Relaxed surfaces of NdLiS2 (P21/c)

Miller indices refer to the conventional cell with roughly a = 6.7 Å, b = 7.2 Å, c = 6.9 Å, beta = 98.5°. A slab's termination, or an adsorbate's site, needn't be the most stable one. Unless it was free, the lattice is the bulk crystal's, which may come from another functional.

A (102) slab (16 Li, 16 Nd and 32 S atoms), relaxed in r2SCAN+rVV10 with the first 32 atoms held:
64
Lattice="7.2484 0 0 0 16.5621 0 0 0 24.6962" pbc="T T F"
Nd 0.446 4.009 10.488
Li 1.053 7.535 10.528
Nd 3.178 12.29 10.488
Li 2.571 15.816 10.528
S 2.711 5.816 10.646
S 0.913 14.097 10.646
S 1.919 1.573 10.712
S 1.706 9.854 10.712
S 5.33 2.442 11.257
S 6.336 6.48 11.323
S 5.543 10.723 11.257
S 4.537 14.762 11.323
Li 4.677 4.762 11.441
Li 6.196 13.043 11.441
Nd 6.803 0.006 11.48
Nd 4.07 8.287 11.48
Nd 3.178 2.001 13.216
Nd 0.446 10.282 13.216
Li 2.571 5.527 13.256
Li 1.053 13.808 13.256
S 0.913 3.808 13.374
S 1.919 7.846 13.44
S 2.711 12.089 13.374
S 1.706 16.127 13.44
S 5.543 0.435 13.985
S 5.33 8.716 13.985
S 4.537 4.473 14.051
S 6.336 12.754 14.051
Li 6.196 2.754 14.168
Nd 6.803 6.28 14.208
Li 4.677 11.035 14.168
Nd 4.07 14.561 14.208
S 1.811 3.561 7.925
S 0.975 7.837 7.949
S 1.813 11.842 7.925
S 2.649 16.118 7.949
Nd 3.102 5.975 7.998
Nd 0.523 14.256 7.998
Li 0.988 1.266 8.13
Li 2.637 9.547 8.13
S 5.464 4.454 8.39
S 5.408 12.735 8.39
S 6.247 0.11 8.604
Li 6.291 6.696 8.638
S 4.625 8.392 8.604
Li 4.581 14.977 8.638
Nd 4.069 2.026 8.802
Nd 6.803 10.307 8.802
Nd 3.179 8.263 15.895
Nd 0.445 16.544 15.895
S 2.623 1.897 16.092
Li 0.957 3.593 16.058
S 1.001 10.178 16.092
Li 2.667 11.874 16.058
S 1.784 5.835 16.306
S 1.84 14.116 16.306
Li 4.612 0.742 16.566
Li 6.261 9.023 16.566
S 6.273 2.452 16.747
Nd 4.147 4.314 16.698
S 4.599 10.733 16.747
Nd 6.726 12.595 16.698
S 5.437 6.728 16.771
S 5.435 15.009 16.771
